Relaxed structures from a DFT study of HCN adsorbed on Ru(10-15)

They can include metastable forms and reference structures, such as a clean host or a free molecule. Learned potentials proposed many of the starting structures, and made any amorphous part.

A slab (CHNRu80), relaxed in rev-vdW-DF2 with the first 40 atoms held:
83
Lattice="12.5651 0 0 -1.1695 10.7792 0 0 0 22.5" pbc="T T F"
Ru 6.883 0.747 6
Ru 6.591 3.442 6
Ru 6.299 6.136 6
Ru 6.006 8.831 6
Ru 0.308 0.034 6.134
Ru 0.016 2.728 6.134
Ru -0.276 5.423 6.134
Ru -0.569 8.118 6.134
Ru 4.544 1.856 6.804
Ru 4.252 4.551 6.804
Ru 3.96 7.246 6.804
Ru 3.667 9.941 6.804
Ru 10.535 1.143 6.937
Ru 10.242 3.838 6.937
Ru 9.95 6.533 6.937
Ru 9.657 9.227 6.937
Ru 2.498 0.271 7.607
Ru 2.205 2.966 7.607
Ru 1.913 5.661 7.607
Ru 1.621 8.355 7.607
Ru 8.196 2.252 7.741
Ru 7.903 4.947 7.741
Ru 7.611 7.642 7.741
Ru 7.318 10.337 7.741
Ru 0.159 1.381 8.411
Ru -0.134 4.075 8.411
Ru -0.426 6.77 8.411
Ru -0.718 9.465 8.411
Ru 6.149 0.667 8.544
Ru 5.857 3.362 8.544
Ru 5.564 6.057 8.544
Ru 5.272 8.752 8.544
Ru 10.385 2.49 9.214
Ru 10.092 5.185 9.214
Ru 9.8 7.88 9.214
Ru 9.508 10.574 9.214
Ru 3.81 1.777 9.348
Ru 3.518 4.471 9.348
Ru 3.225 7.166 9.348
Ru 2.933 9.861 9.348
Ru 8.319 0.903 9.979
Ru 8.051 3.602 10.013
Ru 7.766 6.296 10.009
Ru 7.465 8.989 10.014
Ru 1.769 0.189 10.122
Ru 1.476 2.89 10.121
Ru 1.181 5.582 10.111
Ru 0.893 8.274 10.112
Ru 6.004 2.003 10.807
Ru 5.702 4.72 10.794
Ru 5.411 7.393 10.796
Ru 5.126 10.112 10.807
Ru 11.986 1.3 10.939
Ru 11.685 3.983 10.946
Ru 11.383 6.689 10.943
Ru 11.097 9.394 10.946
Ru 3.926 0.428 11.642
Ru 3.639 3.118 11.648
Ru 3.341 5.817 11.641
Ru 3.056 8.511 11.646
Ru 9.642 2.466 11.735
Ru 9.335 5.092 11.74
Ru 9.041 7.808 11.738
Ru 8.776 10.438 11.735
Ru 1.584 1.537 12.327
Ru 1.316 4.26 12.328
Ru 0.984 6.923 12.325
Ru 0.737 9.59 12.328
Ru 7.226 3.552 12.472
Ru 6.971 6.21 12.473
Ru 6.648 8.861 12.475
Ru 7.546 0.821 12.597
Ru 11.894 2.616 13.127
Ru 11.61 5.347 13.085
Ru 11.318 8.047 13.086
Ru 11.01 10.775 13.126
N 9.482 1.028 13.165
Ru 5.316 1.941 13.236
Ru 5.014 4.637 13.232
Ru 4.725 7.327 13.235
Ru 4.438 10.025 13.236
C 10.605 1.148 13.971
H 10.421 1.131 15.061

A slab (CHNRu80), relaxed in rev-vdW-DF2 with the first 40 atoms held:
83
Lattice="12.5651 0 0 -1.1695 10.7792 0 0 0 22.5" pbc="T T F"
Ru 6.883 0.747 6
Ru 6.591 3.442 6
Ru 6.299 6.136 6
Ru 6.006 8.831 6
Ru 0.308 0.034 6.134
Ru 0.016 2.728 6.134
Ru -0.276 5.423 6.134
Ru -0.569 8.118 6.134
Ru 4.544 1.856 6.804
Ru 4.252 4.551 6.804
Ru 3.96 7.246 6.804
Ru 3.667 9.941 6.804
Ru 10.535 1.143 6.937
Ru 10.242 3.838 6.937
Ru 9.95 6.533 6.937
Ru 9.657 9.227 6.937
Ru 2.498 0.271 7.607
Ru 2.205 2.966 7.607
Ru 1.913 5.661 7.607
Ru 1.621 8.355 7.607
Ru 8.196 2.252 7.741
Ru 7.903 4.947 7.741
Ru 7.611 7.642 7.741
Ru 7.318 10.337 7.741
Ru 0.159 1.381 8.411
Ru -0.134 4.075 8.411
Ru -0.426 6.77 8.411
Ru -0.718 9.465 8.411
Ru 6.149 0.667 8.544
Ru 5.857 3.362 8.544
Ru 5.564 6.057 8.544
Ru 5.272 8.752 8.544
Ru 10.385 2.49 9.214
Ru 10.092 5.185 9.214
Ru 9.8 7.88 9.214
Ru 9.508 10.574 9.214
Ru 3.81 1.777 9.348
Ru 3.518 4.471 9.348
Ru 3.225 7.166 9.348
Ru 2.933 9.861 9.348
Ru 8.334 0.905 9.982
Ru 8.047 3.6 10.007
Ru 7.766 6.295 10.008
Ru 7.46 8.989 10.007
Ru 1.766 0.19 10.119
Ru 1.474 2.888 10.119
Ru 1.183 5.582 10.113
Ru 0.892 8.273 10.114
Ru 5.999 2.01 10.81
Ru 5.707 4.717 10.796
Ru 5.416 7.399 10.798
Ru 5.124 10.103 10.808
Ru 11.971 1.299 10.937
Ru 11.688 3.982 10.953
Ru 11.38 6.688 10.953
Ru 11.099 9.398 10.954
Ru 3.92 0.429 11.642
Ru 3.632 3.113 11.647
Ru 3.342 5.819 11.64
Ru 3.054 8.511 11.644
Ru 9.622 2.454 11.743
Ru 9.336 5.093 11.738
Ru 9.042 7.806 11.736
Ru 8.753 10.446 11.744
Ru 1.586 1.536 12.321
Ru 1.321 4.259 12.322
Ru 0.985 6.922 12.327
Ru 0.738 9.592 12.323
Ru 7.554 0.822 12.53
Ru 7.226 3.544 12.474
Ru 6.971 6.211 12.473
Ru 6.647 8.87 12.477
Ru 11.883 2.651 13.136
Ru 11.624 5.345 13.094
Ru 11.33 8.051 13.095
Ru 11.004 10.739 13.136
Ru 5.294 1.948 13.239
Ru 5.013 4.634 13.23
Ru 4.726 7.328 13.235
Ru 4.417 10.015 13.236
C 9.602 1.042 13.336
N 10.807 1.173 13.955
H 8.708 0.943 14.1
